Relaxed structures: Re(0001) on LaAlO3(10−14) (rhombohedral perovskite structure)

The metal film is strained to fit the substrate, and the learned potential PET-MAD placed it. DFT then relaxed the substrate's upper half and the film's two nearest planes, with the rest of the film rigid.

The interface (16 Al, 16 La, 48 O and 48 Re atoms), relaxed in r2SCAN+rVV10:
128
Lattice="-3.0925 4.3695 0 -12.3478 -8.7391 0 0 0 29.6283" pbc="T T F"
O -13.299 -7.357 5.5
O -11.366 -3.542 5.5
O -7.125 -2.988 5.5
O -5.192 0.827 5.5
La -12.354 -5.456 6.442
La -9.259 -3.283 6.442
La -6.18 -1.087 6.442
La -3.085 1.086 6.442
O -7.738 -5.425 6.476
O -13.868 -3.309 6.476
O -1.564 -1.055 6.476
O -7.694 1.06 6.476
Al -12.465 -8.553 6.59
Al -6.291 -4.184 6.59
Al -12.217 -2.357 6.59
Al -6.043 2.012 6.59
O -10.119 -5.405 7.612
O -8.467 -1.191 7.612
O -3.945 -1.035 7.612
O -2.293 3.178 7.612
O -12.986 -7.72 8.087
O -6.812 -3.35 8.087
O -11.604 -3.126 8.087
O -5.43 1.244 8.087
Al -13.883 -6.54 9.183
La -7.704 -5.452 9.212
O -12.399 -5.365 9.175
Al -10.79 -4.365 9.183
O -9.189 -3.355 9.175
La -13.882 -3.268 9.212
Al -7.709 -2.17 9.183
La -1.53 -1.082 9.212
O -6.225 -0.996 9.175
Al -4.616 0.005 9.183
O -3.015 1.014 9.175
La -7.708 1.101 9.212
O -10.058 -5.57 10.459
O -3.884 -1.201 10.459
O -8.604 -1.079 10.459
O -2.43 3.291 10.459
O -13.058 -7.511 10.608
O -11.431 -3.263 10.608
O -6.884 -3.141 10.608
O -5.257 1.106 10.608
La -12.327 -5.447 11.839
La -9.241 -3.26 11.85
O -7.628 1.008 11.848
La -3.066 1.097 11.838
Al -9.251 -6.541 11.881
O -7.751 -5.365 11.886
Al -15.404 -4.359 11.878
O -13.808 -3.357 11.859
La -6.155 -1.08 11.854
O -1.588 -0.984 11.876
Al -9.236 0.017 11.877
Al -6.161 2.19 11.873
O -10.16 -5.371 12.999
O -2.234 3.128 12.985
O -8.429 -1.159 13.082
O -3.968 -1.063 13.05
O -12.938 -7.707 13.43
O -6.786 -3.322 13.41
O -11.632 -3.141 13.438
O -5.409 1.221 13.414
Al -13.931 -6.475 14.445
O -9.22 -3.256 14.391
O -3.005 0.996 14.442
Al -10.704 -4.437 14.464
Al -7.735 -2.103 14.486
O -6.195 -1.013 14.494
Al -4.551 -0.097 14.474
O -12.343 -5.418 14.601
La -13.851 -3.271 14.637
La -10.75 -1.074 14.575
La -1.545 -1.077 14.565
La -7.679 1.075 14.594
O -9.769 -5.576 15.517
O -2.519 3.411 15.475
O -3.808 -1.294 15.695
O -8.533 -1.033 15.825
Re -9.467 -5.032 17.53
Re -8.182 -2.467 17.531
Re -2.632 -1.654 17.534
Re -2.718 3.1 17.485
Re -12.264 -5.343 17.597
Re -6.589 -4.572 17.566
Re -5.264 -2.002 17.599
Re -11.005 -2.832 17.681
Re -6.852 0.074 17.664
Re -4.038 0.615 17.699
Re -1.212 0.907 17.679
Re -10.761 -7.509 17.752
Re -12.072 -8.486 19.725
Re -13.623 -6.246 19.708
Re -10.756 -5.869 19.722
Re -7.949 -5.513 19.693
Re -12.297 -3.72 19.741
Re -9.479 -3.353 19.695
Re -6.656 -2.973 19.654
Re -3.844 -2.628 19.684
Re -8.237 -0.82 19.692
Re -5.375 -0.437 19.727
Re -2.55 -0.107 19.719
Re -4.099 2.128 19.696
Re -10.749 -7.517 21.97
Re -12.296 -5.332 21.97
Re -9.465 -4.968 21.97
Re -6.634 -4.604 21.97
Re -11.011 -2.783 21.97
Re -8.18 -2.419 21.97
Re -5.349 -2.055 21.97
Re -2.518 -1.691 21.97
Re -6.895 0.13 21.97
Re -4.064 0.494 21.97
Re -1.233 0.858 21.97
Re -2.779 3.043 21.97
Re -12.121 -8.488 24.195
Re -13.668 -6.303 24.195
Re -10.837 -5.939 24.195
Re -8.006 -5.575 24.195
Re -12.383 -3.754 24.195
Re -9.552 -3.39 24.195
Re -6.721 -3.026 24.195
Re -3.89 -2.662 24.195
Re -8.267 -0.841 24.195
Re -5.436 -0.477 24.195
Re -2.605 -0.113 24.195
Re -4.151 2.072 24.195

The substrate's slab alone (16 Al, 16 La and 48 O atoms), relaxed in r2SCAN+rVV10:
80
Lattice="-3.0925 4.3695 0 -12.3478 -8.7391 0 0 0 29.6283" pbc="T T F"
O -13.299 -7.357 5.5
O -11.366 -3.542 5.5
O -7.125 -2.988 5.5
O -5.192 0.827 5.5
La -12.354 -5.456 6.442
La -9.259 -3.283 6.442
La -6.18 -1.087 6.442
La -3.085 1.086 6.442
O -7.738 -5.425 6.476
O -13.868 -3.309 6.476
O -1.564 -1.055 6.476
O -7.694 1.06 6.476
Al -12.465 -8.553 6.59
Al -6.291 -4.184 6.59
Al -12.217 -2.357 6.59
Al -6.043 2.012 6.59
O -10.119 -5.405 7.612
O -8.467 -1.191 7.612
O -3.945 -1.035 7.612
O -2.293 3.178 7.612
O -12.986 -7.72 8.087
O -6.812 -3.35 8.087
O -11.604 -3.126 8.087
O -5.43 1.244 8.087
Al -13.883 -6.54 9.183
La -7.704 -5.452 9.212
O -12.399 -5.365 9.175
Al -10.79 -4.365 9.183
O -9.189 -3.355 9.175
La -13.882 -3.268 9.212
Al -7.709 -2.17 9.183
La -1.53 -1.082 9.212
O -6.225 -0.996 9.175
Al -4.616 0.005 9.183
O -3.015 1.014 9.175
La -7.708 1.101 9.212
O -10.058 -5.57 10.459
O -3.884 -1.201 10.459
O -8.604 -1.079 10.459
O -2.43 3.291 10.459
O -13.058 -7.511 10.608
O -11.431 -3.263 10.608
O -6.884 -3.141 10.608
O -5.257 1.106 10.608
Al -12.327 -8.717 11.883
La -12.328 -5.445 11.854
O -7.754 -5.357 11.891
Al -6.154 -4.348 11.883
O -13.81 -3.347 11.891
La -9.239 -3.262 11.854
Al -12.326 -2.173 11.883
La -6.154 -1.075 11.854
O -1.58 -0.988 11.891
O -7.636 1.023 11.891
La -3.065 1.108 11.854
Al -6.152 2.197 11.883
O -10.131 -5.362 12.978
O -8.431 -1.217 12.978
O -3.957 -0.992 12.978
O -2.257 3.152 12.978
O -12.998 -7.678 13.454
O -6.824 -3.308 13.454
O -11.569 -3.151 13.454
O -5.395 1.218 13.454
Al -13.993 -6.356 14.474
Al -10.653 -4.53 14.474
Al -7.82 -1.987 14.474
Al -4.479 -0.16 14.474
O -12.342 -5.404 14.587
La -7.685 -5.43 14.624
La -13.856 -3.258 14.623
O -9.206 -3.288 14.588
La -1.511 -1.061 14.624
O -6.168 -1.034 14.587
La -7.682 1.111 14.623
O -3.032 1.081 14.588
O -9.819 -5.725 15.565
O -14.843 -5.172 15.565
O -3.645 -1.356 15.565
O -8.67 -0.802 15.565

The strained film alone (48 Re atoms), relaxed in r2SCAN+rVV10:
48
Lattice="-3.0925 4.3695 0 -12.3478 -8.7391 0 0 0 29.6283" pbc="T T F"
Re -11.222 -7.757 17.908
Re -12.768 -5.572 17.908
Re -9.937 -5.208 17.908
Re -7.106 -4.844 17.908
Re -11.483 -3.023 17.908
Re -8.652 -2.659 17.908
Re -5.821 -2.295 17.908
Re -2.99 -1.931 17.908
Re -7.367 -0.11 17.908
Re -4.536 0.254 17.908
Re -1.705 0.618 17.908
Re -3.251 2.803 17.908
Re -11.28 -6.159 19.985
Re -8.449 -5.795 19.985
Re -12.826 -3.974 19.985
Re -9.995 -3.61 19.985
Re -7.164 -3.246 19.985
Re -4.333 -2.881 19.985
Re -8.71 -1.061 19.985
Re -5.879 -0.697 19.985
Re -3.048 -0.333 19.985
Re -0.217 0.032 19.985
Re -4.595 1.852 19.985
Re -1.763 2.216 19.985
Re -11.226 -7.759 22.253
Re -12.772 -5.575 22.253
Re -9.941 -5.21 22.253
Re -7.11 -4.846 22.253
Re -11.487 -3.026 22.253
Re -8.656 -2.662 22.253
Re -5.825 -2.297 22.253
Re -2.994 -1.933 22.253
Re -7.371 -0.113 22.253
Re -4.54 0.251 22.253
Re -1.709 0.616 22.253
Re -3.256 2.8 22.253
Re -11.313 -6.182 24.478
Re -8.482 -5.817 24.478
Re -12.859 -3.997 24.478
Re -10.028 -3.633 24.478
Re -7.197 -3.269 24.478
Re -4.366 -2.904 24.478
Re -8.743 -1.084 24.478
Re -5.912 -0.72 24.478
Re -3.081 -0.356 24.478
Re -0.25 0.009 24.478
Re -4.628 1.829 24.478
Re -1.796 2.193 24.478
